Relaxed point defects in Zn2MgSe3 (Cmc21)

Each is one defect in a periodic cell, named by the atoms that it adds and removes. Nearby atoms may have rearranged, and its site needn't be the most stable one. Unless it was free, the lattice is the bulk crystal's, which may come from another functional.

Mg in place of one Se atom (Mg9Se23Zn16, charge +2), relaxed in r2SCAN:
48
Lattice="0 -7.0596 6.6511 0 -7.0596 -6.6511 12.2273 0 0" pbc="T T T"
Mg 3.629 -6.786 -5.487
Se 8.274 -9.474 -4.187
Se 10.057 -5.897 -4.174
Se 3.983 -9.351 -4.134
Se 5.953 -5.88 -4.13
Se 0.162 -9.034 -3.982
Mg 6.198 -8.312 -3.272
Zn 10.188 -8.196 -3.291
Zn 8.097 -4.66 -3.328
Zn 2.219 -7.635 -3.19
Zn 3.589 -5.152 -3.229
Mg 11.97 -4.593 -3.143
Se 8.308 -11.642 -0.887
Se 8.128 -4.671 -0.873
Se 12.122 -11.734 -0.782
Se 2.114 -8.137 -0.756
Se 10.085 -8.142 -0.836
Se 3.933 -4.759 -0.794
Se 10.086 -1.135 -0.847
Se 4.046 -11.78 -0.743
Se 6.057 -8.378 -0.703
Se 6.067 -1.247 -0.724
Se 2.149 -1.108 -0.723
Se 12.206 -4.709 -0.62
Mg 6.347 -12.903 -0.054
Zn 10.141 -12.985 0.013
Mg 12.195 -9.295 0.027
Mg 6.083 -5.929 0.036
Zn 10.089 -5.861 0.014
Zn 4.14 -2.527 0.045
Zn 8.149 -2.388 0.017
Zn 8.162 -9.376 0.055
Mg 12.179 -2.223 0.136
Zn 4.007 -9.42 0.159
Zn 1.99 -5.886 0.152
Se 8.166 -9.429 2.502
Se 10.128 -5.895 2.465
Se 3.886 -9.722 2.587
Se 12.205 -9.304 2.615
Se 6.086 -5.858 2.611
Se 2.058 -5.881 2.701
Mg 5.985 -8.367 3.341
Zn 2.079 -8.307 3.345
Zn 10.122 -8.18 3.349
Zn 4.128 -4.66 3.331
Zn 8.172 -4.714 3.307
Mg 12.099 -4.467 3.286
Zn 1.912 -5.792 5.408

Mg in place of one Se atom (Mg9Se23Zn16, charge +4), relaxed in r2SCAN:
48
Lattice="0 -7.0596 6.6511 0 -7.0596 -6.6511 12.2273 0 0" pbc="T T T"
Mg 4.085 -7.055 -5.831
Se 8.18 -9.396 -4.184
Se 3.951 -9.331 -4.18
Se 5.908 -5.891 -4.238
Se 10.009 -5.929 -4.198
Se 12.121 -9.231 -4.049
Zn 8.148 -4.639 -3.334
Mg 6.143 -8.282 -3.19
Zn 10.053 -8.171 -3.216
Mg 11.693 -4.455 -3.083
Zn 4.458 -4.398 -3.076
Zn 1.924 -8.76 -2.999
Zn 1.953 -12.865 -1.094
Se 8.437 -11.557 -0.9
Se 8.126 -4.626 -0.897
Se 10.049 -1.129 -0.856
Se 4.078 -11.763 -0.756
Se 12.154 -11.774 -0.776
Se 10.091 -8.112 -0.807
Se 3.988 -4.86 -0.797
Se 6.077 -8.347 -0.673
Se 2.08 -8.249 -0.701
Se 12.202 -4.74 -0.652
Se 6.01 -1.212 -0.685
Se 2.128 -1.14 -0.706
Mg 6.452 -12.786 -0.219
Zn 10.175 -13.005 0.009
Zn 10.077 -5.838 0.008
Zn 4.067 -2.644 -0.036
Zn 8.147 -2.364 0.041
Zn 4.061 -9.416 0.123
Mg 12.128 -9.354 0.092
Zn 8.182 -9.333 0.074
Zn 1.939 -5.939 0.086
Mg 6.177 -5.927 0.105
Mg 12.13 -2.275 0.061
Se 10.011 -5.915 2.435
Se 8.126 -9.43 2.51
Se 3.936 -9.403 2.565
Se 12.167 -9.247 2.648
Se 2.034 -5.849 2.615
Se 6.113 -5.73 2.652
Zn 10.056 -8.156 3.35
Zn 4.079 -4.704 3.339
Zn 8.193 -4.595 3.326
Mg 12.005 -4.643 3.294
Zn 1.984 -8.201 3.406
Mg 6.069 -8.178 3.353

Mg in place of one Se atom (Mg9Se23Zn16, charge -2), relaxed in r2SCAN:
48
Lattice="0 -7.0596 6.6511 0 -7.0596 -6.6511 12.2273 0 0" pbc="T T T"
Se 12.001 -9.58 -4.199
Se 8.181 -9.492 -4.227
Se 3.88 -9.186 -4.152
Se 10.169 -5.898 -4.188
Mg 3.145 -6.513 -4.13
Se 5.955 -5.811 -4.076
Mg 6.123 -8.258 -3.38
Zn 10.117 -8.22 -3.409
Mg 0.556 -5.011 -3.43
Zn 8.121 -4.782 -3.384
Zn 0.909 -7.617 -3.224
Zn 3.121 -4.151 -3.015
Se 2.113 -1.214 -0.987
Se 4.01 -11.681 -0.92
Se 8.225 -11.746 -0.863
Se 10.181 -8.234 -0.911
Se 8.26 -4.689 -0.901
Se 10.144 -1.151 -0.903
Se 6.179 -8.305 -0.797
Se 2.14 -8.168 -0.846
Se 0.032 -4.825 -0.814
Se 6.145 -1.221 -0.763
Se 0.035 -11.898 -0.741
Se 4.088 -4.607 -0.669
Mg 0.036 -2.392 -0.089
Zn 10.189 -12.964 0.012
Mg 6.061 -12.883 0.016
Mg 0.086 -9.427 -0.017
Zn 4.072 -9.415 -0.031
Zn 8.218 -9.428 -0.031
Zn 2.094 -5.886 0.043
Mg 6.167 -5.863 0
Zn 10.237 -5.922 -0.045
Zn 8.194 -2.379 -0.048
Zn 4.057 -2.303 0.078
Zn 2.091 -13.069 0.255
Se 8.21 -9.503 2.441
Se 4.13 -9.271 2.415
Se 10.098 -6.047 2.436
Se 0.059 -9.464 2.539
Se 2.116 -5.849 2.497
Se 6.116 -5.722 2.563
Zn 2.092 -8.195 3.228
Zn 10.22 -8.363 3.278
Mg 6.188 -8.164 3.334
Zn 8.207 -4.726 3.322
Zn 4.046 -4.493 3.321
Mg 12.176 -4.858 3.369

Mg in place of one Se atom (Mg9Se23Zn16, charge -4), relaxed in r2SCAN:
48
Lattice="0 -7.0596 6.6511 0 -7.0596 -6.6511 12.2273 0 0" pbc="T T T"
Mg 3.22 -6.519 -4.801
Se 12.141 -9.467 -4.268
Se 8.184 -9.43 -4.159
Se 10.333 -5.906 -4.224
Se 3.916 -9.381 -4.044
Se 6.168 -5.735 -3.977
Mg 0.793 -5.201 -3.624
Zn 10.232 -8.225 -3.453
Mg 6.041 -8.188 -3.366
Zn 8.312 -4.79 -3.377
Zn 1.593 -7.729 -3.164
Zn 3.37 -4.497 -3.155
Se 11.851 -11.654 -1.07
Se 10.129 -8.177 -0.938
Se 0.086 -4.865 -0.886
Se 2.051 -1.053 -0.909
Se 10.122 -1.133 -0.891
Se 3.886 -11.78 -0.752
Se 8.065 -11.753 -0.827
Se 6.115 -8.292 -0.77
Se 8.267 -4.65 -0.849
Se 2.099 -8.257 -0.686
Se 4.043 -4.545 -0.655
Se 6.148 -1.254 -0.739
Mg 0.052 -2.402 -0.155
Zn 10.25 -5.877 -0.071
Zn 10.082 -12.94 0.003
Zn 8.183 -9.405 -0.036
Mg 6.129 -5.827 0.001
Zn 8.193 -2.365 0.021
Mg 5.951 -12.956 0.148
Zn 4.07 -9.5 0.067
Mg 12.196 -9.398 0.059
Zn 2.118 -5.914 0.076
Zn 3.971 -2.193 0.167
Zn 1.346 -12.656 0.403
Se 8.259 -9.482 2.43
Se 10.074 -6.005 2.395
Se 4.141 -9.295 2.507
Se 2.121 -5.942 2.525
Se 0.001 -9.513 2.596
Se 6.171 -5.792 2.574
Mg 12.185 -4.786 3.1
Zn 2.045 -8.294 3.305
Zn 10.236 -8.306 3.282
Zn 8.195 -4.689 3.349
Mg 6.229 -8.212 3.355
Zn 4.081 -4.614 3.444

Mg in place of one Se atom (Mg9Se23Zn16, charge +3, atomic moments summing to 0.3 μB), relaxed in r2SCAN:
48
Lattice="0 -7.0596 6.6511 0 -7.0596 -6.6511 12.2273 0 0" pbc="T T T"
Mg 3.723 -6.889 -5.285
Se 4.009 -9.385 -4.167
Se 8.232 -9.442 -4.198
Se 6.008 -5.874 -4.167
Se 10.062 -5.935 -4.207
Se 12.196 -9.226 -4.076
Zn 10.111 -8.196 -3.254
Zn 8.189 -4.65 -3.321
Mg 6.2 -8.304 -3.22
Zn 4.164 -4.596 -3.212
Mg 11.882 -4.546 -3.173
Zn 2.001 -8.528 -3.09
Se 8.305 -11.622 -0.896
Se 8.137 -4.643 -0.888
Se 10.065 -1.129 -0.874
Se 4.036 -11.732 -0.77
Se 12.088 -11.73 -0.79
Se 10.083 -8.135 -0.832
Se 3.953 -4.753 -0.825
Zn 1.899 -12.813 -0.717
Se 6.082 -8.332 -0.695
Se 2.091 -8.188 -0.746
Se 12.197 -4.752 -0.693
Se 6.049 -1.227 -0.705
Se 2.12 -1.097 -0.732
Mg 6.312 -12.862 -0.132
Zn 10.113 -12.992 -0.009
Zn 8.172 -9.371 0.049
Mg 6.111 -5.891 0.047
Zn 10.08 -5.851 -0.002
Zn 4.093 -2.508 -0.038
Zn 8.146 -2.366 0.012
Mg 12.151 -2.282 0.021
Zn 4.05 -9.394 0.098
Mg 12.155 -9.307 0.072
Zn 1.975 -5.884 0.094
Se 10.058 -5.917 2.438
Se 3.95 -9.453 2.537
Se 8.173 -9.446 2.487
Se 12.219 -9.273 2.632
Se 2.051 -5.865 2.569
Se 6.099 -5.786 2.608
Zn 10.105 -8.182 3.328
Zn 8.173 -4.656 3.311
Mg 12.085 -4.644 3.27
Zn 2.039 -8.185 3.382
Mg 6.089 -8.245 3.355
Zn 4.073 -4.758 3.363

Mg in place of one Se atom (Mg9Se23Zn16, charge +1, atomic moments summing to 0.4 μB), loosely relaxed in r2SCAN:
48
Lattice="0 -7.0596 6.6511 0 -7.0596 -6.6511 12.2273 0 0" pbc="T T T"
Mg 3.677 -6.972 -5.395
Se 8.259 -9.482 -4.179
Se 3.959 -9.37 -4.159
Se 10.1 -5.88 -4.17
Se 6.025 -5.874 -4.11
Se 0.143 -9.034 -3.981
Zn 3.569 -5.095 -3.368
Mg 6.162 -8.331 -3.29
Zn 10.182 -8.186 -3.32
Zn 8.148 -4.68 -3.33
Zn 1.747 -7.087 -3.131
Mg 0.003 -4.826 -3.122
Zn 1.95 -12.866 -1.107
Se 8.297 -11.644 -0.887
Se 3.915 -4.783 -0.868
Se 8.146 -4.662 -0.862
Se 4.075 -11.754 -0.788
Se 12.134 -11.737 -0.807
Se 2.085 -8.109 -0.794
Se 10.093 -8.145 -0.838
Se 10.073 -1.119 -0.835
Se 6.064 -8.372 -0.717
Se 6.047 -1.238 -0.728
Se 2.144 -1.138 -0.748
Se 12.189 -4.678 -0.536
Zn 10.147 -12.965 0.031
Mg 6.328 -12.887 -0.028
Mg 6.072 -5.912 -0.009
Zn 10.105 -5.864 0.037
Zn 8.137 -2.375 0.024
Zn 3.979 -9.391 0.104
Zn 8.168 -9.369 0.053
Mg 12.211 -9.3 0.056
Zn 4.149 -2.598 0.059
Zn 1.98 -5.888 0.186
Mg 12.162 -2.208 0.155
Se 3.89 -9.69 2.544
Se 8.17 -9.433 2.505
Se 10.151 -5.927 2.49
Se 12.204 -9.421 2.648
Se 6.108 -5.866 2.573
Se 2.079 -5.903 2.703
Mg 12.148 -4.482 3.246
Mg 5.991 -8.358 3.329
Zn 2.04 -8.325 3.339
Zn 4.151 -4.658 3.323
Zn 8.189 -4.733 3.304
Zn 10.153 -8.229 3.359

Mg in place of one Se atom (Mg9Se23Zn16, charge -1, atomic moments summing to 0.5 μB), relaxed in r2SCAN:
48
Lattice="0 -7.0596 6.6511 0 -7.0596 -6.6511 12.2273 0 0" pbc="T T T"
Se 11.962 -9.6 -4.189
Se 8.163 -9.492 -4.22
Mg 3.192 -6.585 -4.175
Se 10.191 -5.912 -4.155
Se 3.884 -9.214 -4.147
Se 5.96 -5.814 -4.073
Mg 0.563 -5.046 -3.45
Zn 10.091 -8.233 -3.389
Zn 8.146 -4.78 -3.363
Mg 6.125 -8.262 -3.349
Zn 1.003 -7.719 -3.313
Zn 3.291 -4.221 -3.188
Se 4.042 -11.667 -0.878
Se 8.258 -11.744 -0.872
Se 2.106 -8.158 -0.866
Se 10.168 -8.231 -0.898
Se 0.037 -4.832 -0.855
Se 8.239 -4.687 -0.89
Se 2.102 -1.155 -0.9
Se 10.138 -1.15 -0.892
Se 6.154 -8.303 -0.771
Se 6.141 -1.221 -0.757
Se 0.027 -11.867 -0.685
Se 4.026 -4.588 -0.747
Zn 10.222 -5.916 -0.063
Mg 0.006 -2.403 -0.08
Zn 2.109 -12.978 0.033
Mg 6.132 -12.892 0.025
Mg 0.069 -9.381 0.039
Zn 4.043 -9.372 -0.002
Zn 8.209 -9.431 -0.021
Zn 2.068 -5.883 0.044
Mg 6.118 -5.84 -0.02
Zn 8.19 -2.381 -0.039
Zn 10.179 -12.994 0.057
Zn 4.075 -2.315 0.081
Se 8.216 -9.511 2.447
Se 4.1 -9.21 2.443
Se 10.099 -6.053 2.426
Se 2.09 -5.83 2.506
Se 0.084 -9.466 2.595
Se 6.095 -5.712 2.555
Zn 10.22 -8.36 3.29
Mg 6.206 -8.157 3.34
Zn 2.063 -8.149 3.284
Zn 8.206 -4.728 3.307
Zn 4.032 -4.543 3.327
Mg 12.149 -4.861 3.408

Zn in place of one Se atom (Mg8Se23Zn17, charge +2), relaxed in r2SCAN:
48
Lattice="0 -7.0596 6.6511 0 -7.0596 -6.6511 12.2273 0 0" pbc="T T T"
Zn 2.76 -6.321 -4.48
Se 8.239 -9.472 -4.211
Se 4.043 -9.418 -4.196
Se 10.101 -5.972 -4.225
Se 12.213 -9.314 -4.098
Se 6.111 -5.846 -4.126
Mg 6.182 -8.286 -3.284
Zn 10.129 -8.239 -3.29
Zn 8.188 -4.697 -3.332
Zn 2.041 -8.568 -3.177
Mg 11.916 -4.57 -3.22
Zn 4.368 -4.501 -3.175
Se 4.06 -11.701 -0.872
Se 8.254 -11.724 -0.884
Se 10.133 -8.207 -0.858
Se 8.24 -4.688 -0.886
Se 10.134 -1.157 -0.891
Se 12.201 -11.822 -0.761
Se 2.134 -8.191 -0.825
Se 4.025 -4.672 -0.82
Se 6.155 -1.273 -0.774
Se 2.128 -1.164 -0.844
Se 6.152 -8.323 -0.74
Se 0.017 -4.804 -0.746
Zn 2.047 -12.924 -0.485
Mg 6.179 -12.942 -0.064
Zn 10.146 -13.003 -0.036
Mg 0 -9.369 0.001
Zn 4.11 -9.402 -0.002
Zn 8.206 -9.449 0.01
Zn 2.066 -5.889 0.02
Mg 6.163 -5.878 0.012
Zn 10.157 -5.929 0.004
Zn 4.122 -2.352 -0.016
Zn 8.21 -2.402 -0.014
Mg 12.212 -2.337 -0.017
Se 10.115 -5.94 2.448
Se 8.239 -9.476 2.456
Se 4.013 -9.44 2.454
Se 2.112 -5.897 2.481
Se 0.042 -9.309 2.558
Se 6.13 -5.799 2.563
Zn 2.086 -8.197 3.329
Mg 6.16 -8.246 3.311
Zn 10.165 -8.221 3.305
Zn 4.093 -4.706 3.295
Zn 8.194 -4.694 3.316
Mg 12.185 -4.731 3.297

Zn in place of one Se atom (Mg8Se23Zn17, charge +4), relaxed in r2SCAN:
48
Lattice="0 -7.0596 6.6511 0 -7.0596 -6.6511 12.2273 0 0" pbc="T T T"
Se 4.128 -9.539 -4.184
Se 8.085 -9.542 -4.183
Se 2.116 -5.987 -4.093
Se 10.135 -5.994 -4.073
Se 6.116 -5.764 -4.083
Se 12.225 -9.345 -4.018
Zn 2.293 -8.332 -3.433
Zn 9.923 -8.349 -3.43
Mg 6.107 -8.187 -3.303
Zn 4.087 -4.654 -3.321
Zn 8.147 -4.662 -3.323
Zn 12.21 -7.39 -2.353
Se 1.964 -8.065 -0.919
Se 10.232 -8.085 -0.909
Se 4.006 -4.585 -0.874
Se 8.227 -4.587 -0.875
Se 4.014 -11.679 -0.835
Se 8.221 -11.679 -0.826
Se 6.112 -1.218 -0.773
Se 2.183 -1.098 -0.834
Se 10.042 -1.097 -0.826
Se 6.113 -8.204 -0.747
Se 0.003 -11.793 -0.522
Zn 2.17 -12.955 0.048
Mg 6.115 -12.912 0.007
Mg 6.115 -5.748 0.026
Zn 4.126 -2.319 0.04
Zn 8.098 -2.321 0.041
Zn 10.068 -12.954 0.056
Zn 4.247 -9.487 0.077
Zn 7.99 -9.478 0.074
Mg 0 -1.752 0.13
Mg 12.22 -9.285 0.201
Zn 2.543 -6.035 0.239
Zn 9.679 -6.043 0.246
Mg 0.011 -11.711 2.266
Se 3.973 -9.438 2.466
Se 8.251 -9.443 2.468
Se 2.092 -5.881 2.553
Se 10.138 -5.883 2.558
Se 6.117 -5.846 2.577
Se 12.224 -9.269 2.73
Mg 6.112 -8.281 3.326
Zn 2.098 -8.191 3.366
Zn 10.121 -8.193 3.374
Zn 4.115 -4.743 3.385
Zn 8.116 -4.744 3.392
Mg 0.002 -4.749 3.503

Zn in place of one Se atom (Mg8Se23Zn17, charge -2), relaxed in r2SCAN:
48
Lattice="0 -7.0596 6.6511 0 -7.0596 -6.6511 12.2273 0 0" pbc="T T T"
Zn 2.526 -6.042 -4.429
Se 8.104 -9.442 -4.172
Se 3.765 -9.175 -4.153
Se 10.214 -5.917 -4.164
Se 12.017 -9.507 -4.128
Se 6.1 -5.707 -4.029
Mg 5.986 -8.168 -3.374
Zn 10.084 -8.231 -3.369
Zn 8.218 -4.738 -3.355
Zn 1.339 -7.761 -3.253
Mg 0.388 -5.111 -3.234
Zn 3.745 -4.512 -3.181
Se 2.081 -1.269 -1.062
Se 4.044 -11.674 -0.997
Se 10.154 -8.232 -0.874
Se 8.277 -4.659 -0.864
Se 10.124 -1.153 -0.865
Se 0.025 -11.912 -0.805
Se 8.229 -11.744 -0.832
Se 6.148 -8.297 -0.794
Se 2.089 -8.206 -0.794
Se 0.024 -4.812 -0.702
Se 4.075 -4.598 -0.696
Se 6.112 -1.202 -0.727
Zn 2.142 -13.136 -0.047
Zn 10.21 -12.96 0.022
Mg 0.037 -9.483 0.004
Zn 4.066 -9.436 -0.026
Zn 8.187 -9.425 -0.004
Zn 2.111 -5.907 0.046
Mg 6.166 -5.851 -0.02
Zn 10.201 -5.935 0.007
Zn 8.161 -2.36 0.014
Mg 0.018 -2.346 -0.019
Mg 6.048 -12.857 0.068
Zn 4.007 -2.287 0.087
Se 4.154 -9.325 2.421
Se 8.227 -9.46 2.468
Se 10.097 -6.037 2.474
Se 2.132 -5.902 2.489
Se 6.134 -5.717 2.54
Se 0.056 -9.558 2.565
Zn 2.091 -8.285 3.159
Zn 4.06 -4.468 3.235
Zn 10.253 -8.37 3.313
Mg 12.196 -4.834 3.312
Mg 6.174 -8.147 3.354
Zn 8.196 -4.691 3.351

Zn in place of one Se atom (Mg8Se23Zn17, charge -4), loosely relaxed in r2SCAN:
48
Lattice="0 -7.0596 6.6511 0 -7.0596 -6.6511 12.2273 0 0" pbc="T T T"
Zn 3.136 -6.418 -4.599
Se 12.107 -9.438 -4.211
Se 10.416 -5.915 -4.208
Se 3.899 -9.546 -4.113
Se 8.09 -9.381 -4.111
Se 6.379 -5.619 -3.844
Mg 0.881 -5.226 -3.705
Zn 10.153 -8.215 -3.4
Mg 5.843 -8.059 -3.414
Zn 1.791 -7.889 -3.311
Zn 8.499 -4.707 -3.313
Zn 3.557 -4.543 -3.226
Se 3.878 -11.663 -0.982
Se 2.032 -1.109 -0.958
Se 11.971 -11.742 -0.944
Se 10.083 -8.187 -0.89
Se 0.061 -4.855 -0.908
Se 10.099 -1.112 -0.863
Se 7.964 -11.806 -0.761
Se 6.099 -8.287 -0.812
Se 2.041 -8.235 -0.757
Se 8.315 -4.594 -0.806
Se 4.039 -4.584 -0.708
Se 6.077 -1.209 -0.695
Mg 6.156 -5.823 -0.097
Mg 0.02 -2.402 -0.121
Zn 10.043 -12.899 0.006
Zn 8.133 -9.47 -0.031
Zn 4.038 -9.437 -0.02
Mg 12.175 -9.409 0.044
Zn 2.086 -5.903 0.018
Zn 10.258 -5.871 -0.009
Zn 3.934 -2.253 0.123
Zn 8.148 -2.307 0.077
Zn 1.738 -12.766 0.276
Mg 5.461 -13.03 0.464
Se 4.134 -9.3 2.44
Se 8.274 -9.434 2.46
Se 2.096 -5.975 2.469
Se 10.1 -5.937 2.46
Se 6.232 -5.841 2.497
Se 12.22 -9.495 2.584
Mg 12.225 -4.751 3.214
Zn 2.047 -8.325 3.266
Zn 10.243 -8.252 3.303
Zn 4.144 -4.75 3.258
Mg 6.195 -8.227 3.39
Zn 8.162 -4.645 3.426

Zn in place of one Se atom (Mg8Se23Zn17, charge +3, atomic moments summing to 0.6 μB), loosely relaxed in r2SCAN:
48
Lattice="0 -7.0596 6.6511 0 -7.0596 -6.6511 12.2273 0 0" pbc="T T T"
Mg 0.002 -4.71 -4.259
Se 4.073 -9.496 -4.167
Se 8.15 -9.497 -4.166
Se 2.185 -5.974 -4.175
Se 10.047 -5.974 -4.175
Se 6.115 -5.784 -4.069
Se -0.001 -9.273 -3.939
Zn 2.228 -8.272 -3.341
Zn 9.996 -8.272 -3.344
Mg 6.111 -8.218 -3.296
Zn 4.095 -4.652 -3.333
Zn 8.137 -4.655 -3.332
Zn 12.222 -6.924 -2.152
Se 4.036 -11.7 -0.859
Se 8.192 -11.701 -0.859
Se 3.994 -4.601 -0.875
Se 8.233 -4.599 -0.876
Se 2.089 -8.187 -0.846
Se 10.138 -8.188 -0.847
Se 6.112 -1.241 -0.759
Se 2.155 -1.142 -0.847
Se 10.07 -1.143 -0.847
Se 6.113 -8.259 -0.739
Se 0 -11.845 -0.559
Zn 2.183 -12.981 -0.01
Zn 10.044 -12.982 -0.01
Mg 6.113 -12.928 0.022
Mg 6.114 -5.792 -0.022
Zn 4.155 -9.47 0.055
Zn 8.069 -9.471 0.055
Mg -0.001 -9.343 0.126
Zn 4.103 -2.332 0.058
Zn 8.12 -2.33 0.059
Zn 2.54 -6.088 0.22
Zn 9.686 -6.088 0.218
Mg -0.001 -1.771 0.215
Se 3.998 -9.433 2.478
Se 8.227 -9.435 2.478
Se 2.085 -5.89 2.538
Se 10.143 -5.891 2.536
Se 6.114 -5.817 2.539
Se -0.001 -9.284 2.663
Mg 6.112 -8.243 3.331
Zn 2.088 -8.215 3.352
Zn 10.136 -8.215 3.352
Zn 4.105 -4.714 3.353
Zn 8.123 -4.716 3.353
Mg -0.001 -4.703 3.465

Zn in place of one Se atom (Mg8Se23Zn17, charge -1, atomic moments summing to 0.5 μB), relaxed in r2SCAN:
48
Lattice="0 -7.0596 6.6511 0 -7.0596 -6.6511 12.2273 0 0" pbc="T T T"
Zn 2.476 -6.117 -4.379
Se 8.112 -9.476 -4.181
Se 3.769 -9.172 -4.191
Se 10.155 -5.959 -4.188
Se 12.06 -9.455 -4.094
Se 6.204 -5.767 -4.091
Mg 5.998 -8.226 -3.378
Zn 4.087 -4.636 -3.361
Zn 10.069 -8.268 -3.348
Zn 8.249 -4.692 -3.325
Mg 0.191 -5.127 -3.235
Zn 1.336 -7.768 -3.067
Se 4.1 -11.64 -1.008
Se 2.098 -1.132 -0.96
Se 8.247 -11.732 -0.867
Se 10.146 -8.219 -0.862
Se 8.259 -4.661 -0.859
Se 10.127 -1.163 -0.855
Se 0.023 -11.885 -0.769
Se 6.134 -8.284 -0.798
Se 4.017 -4.62 -0.845
Se 6.113 -1.232 -0.762
Se 2.057 -8.221 -0.72
Se 0.007 -4.784 -0.694
Zn 2.202 -12.922 -0.069
Zn 10.193 -12.979 -0.002
Mg 6.105 -12.888 -0.004
Zn 4.084 -9.414 -0.023
Zn 8.177 -9.422 -0.017
Zn 2.076 -5.895 0.039
Zn 10.187 -5.924 0.026
Mg 6.121 -5.831 -0.046
Zn 8.163 -2.365 0.011
Mg 0.034 -2.311 0.003
Zn 4.015 -2.316 0.034
Mg 12.213 -9.474 0.076
Se 4.094 -9.391 2.432
Se 8.225 -9.451 2.455
Se 10.125 -6.028 2.485
Se 2.131 -5.907 2.487
Se 6.091 -5.728 2.517
Se 0.058 -9.574 2.635
Zn 4.036 -4.463 3.207
Zn 10.241 -8.357 3.333
Zn 2.072 -8.27 3.251
Mg 6.146 -8.174 3.321
Mg 12.211 -4.798 3.331
Zn 8.185 -4.726 3.316

Zn in place of one Se atom (Mg8Se23Zn17, charge -3, atomic moments summing to 0.4 μB), relaxed in r2SCAN:
48
Lattice="0 -7.0596 6.6511 0 -7.0596 -6.6511 12.2273 0 0" pbc="T T T"
Zn 2.654 -6.182 -4.413
Se 12.057 -9.481 -4.17
Se 8.112 -9.409 -4.161
Se 10.302 -5.906 -4.183
Se 3.823 -9.32 -4.129
Se 6.147 -5.687 -3.999
Zn 10.132 -8.214 -3.4
Mg 5.95 -8.147 -3.384
Mg 0.587 -5.059 -3.396
Zn 8.289 -4.761 -3.402
Zn 1.468 -7.786 -3.193
Zn 3.613 -4.521 -3.142
Se 4.012 -11.702 -0.975
Se 2.071 -1.194 -1.009
Se 12.145 -11.846 -0.892
Se 10.134 -8.212 -0.894
Se 8.276 -4.645 -0.878
Se 10.11 -1.144 -0.867
Se 8.174 -11.752 -0.823
Se 6.124 -8.3 -0.796
Se 0.056 -4.827 -0.78
Se 2.074 -8.257 -0.73
Se 4.066 -4.61 -0.673
Se 6.1 -1.217 -0.716
Mg 0.026 -2.365 -0.061
Zn 10.176 -12.952 0.021
Zn 4.062 -9.474 0.008
Mg 12.217 -9.469 0.034
Zn 8.171 -9.417 -0.02
Mg 6.171 -5.853 -0.029
Zn 10.223 -5.896 -0.034
Zn 8.156 -2.357 0.025
Zn 1.967 -12.984 0.066
Mg 5.986 -12.882 0.119
Zn 2.106 -5.936 0.054
Zn 3.974 -2.295 0.108
Se 10.091 -5.983 2.436
Se 8.231 -9.454 2.453
Se 4.132 -9.328 2.453
Se 2.132 -5.935 2.5
Se 6.194 -5.782 2.537
Se 12.212 -9.495 2.582
Zn 2.053 -8.305 3.211
Mg 12.206 -4.803 3.235
Zn 4.125 -4.564 3.238
Zn 10.209 -8.287 3.307
Mg 6.176 -8.194 3.368
Zn 8.2 -4.658 3.357

One interstitial Mg atom (Mg17Se48Zn32, charge +2), relaxed in r2SCAN:
97
Lattice="12.2273 7.0596 0 -12.2273 7.0596 0 0 7.0596 13.3022" pbc="T T T"
Zn -4.061 4.672 0.011
Mg 0.009 4.709 0.034
Mg -6.134 8.233 0.005
Zn -2.054 8.182 0.04
Zn 2.093 8.201 -0.001
Mg 6.118 8.233 0.028
Zn 10.162 8.213 0.022
Mg 0.002 11.762 0.012
Se 4.03 4.643 2.444
Se -4.013 11.694 2.448
Se -4.006 4.648 2.487
Se -10.138 8.187 2.47
Se -2.11 8.15 2.499
Se 2.125 8.205 2.452
Se 10.118 8.176 2.494
Se 3.984 11.716 2.45
Se 0.024 4.773 2.612
Se -6.123 8.318 2.565
Se 6.123 8.299 2.602
Se 0.008 11.819 2.568
Mg -0.009 2.315 3.336
Zn -2.052 5.848 3.325
Mg 6.121 5.832 3.328
Mg -6.138 5.858 3.255
Zn 2.112 5.909 3.255
Zn -8.185 9.41 3.32
Zn -4.057 9.4 3.325
Mg 0.003 9.361 3.319
Zn 4.063 9.429 3.324
Zn 8.176 9.408 3.317
Zn -2.064 12.908 3.269
Zn 2.055 12.949 3.327
Se 2.295 6.009 5.72
Se -8.268 9.446 5.787
Se -3.999 9.392 5.797
Se 4.028 9.48 5.796
Se -2.099 12.826 5.752
Se 5.998 12.919 5.838
Se 2.073 12.998 5.798
Se -2.094 5.824 5.865
Se -0.006 9.268 5.893
Se 8.248 9.455 5.857
Se -6.061 12.84 5.902
Se -0.084 16.434 5.975
Mg 0.252 4.869 6.477
Mg -6.146 8.298 6.648
Zn 7.969 11.856 6.572
Zn -2.093 15.025 6.578
Zn -2.062 8.195 6.696
Mg 6.093 8.231 6.667
Zn 2.092 8.267 6.662
Zn -8.103 11.726 6.653
Zn -4.061 11.675 6.691
Mg 0.032 11.717 6.657
Zn 3.99 11.757 6.68
Zn 2.048 15.277 6.699
Mg 10.186 10.533 7.736
Se -2.112 8.206 9.144
Se 2.082 8.177 9.115
Se -8.221 11.687 9.105
Se -4.015 11.716 9.14
Se 3.996 11.696 9.127
Se 8.23 11.689 9.105
Se 2.131 15.227 9.137
Se -2.105 15.273 9.104
Se -0.065 18.833 9.107
Se 0.012 11.834 9.217
Se -6.145 15.337 9.225
Se 6.125 15.368 9.209
Zn -4.066 9.417 10.022
Mg -0.002 9.387 10.01
Zn 4.026 9.398 10.002
Zn -2.049 12.844 10.024
Mg -6.134 12.887 10.004
Zn 2.069 12.932 10.013
Mg 6.058 12.934 9.981
Zn -10.108 12.952 9.968
Zn 10.174 13.019 10.033
Zn 4.071 16.457 10.003
Zn -4.138 16.403 10.069
Mg 0.074 16.385 10.061
Se 3.992 9.419 12.443
Se -10.14 12.952 12.407
Se 4.027 16.489 12.446
Se -4.012 9.43 12.469
Se 6.117 12.845 12.524
Se -2.104 12.955 12.46
Se 2.109 12.955 12.46
Se 10.122 12.963 12.454
Se -4.005 16.475 12.477
Se -0.012 9.32 12.565
Se -6.119 12.837 12.558
Se 0.002 16.36 12.583
Zn 4.063 11.721 13.29
Zn -10.182 15.257 13.298
Zn -4.065 18.795 13.294
Zn 4.038 18.789 13.292
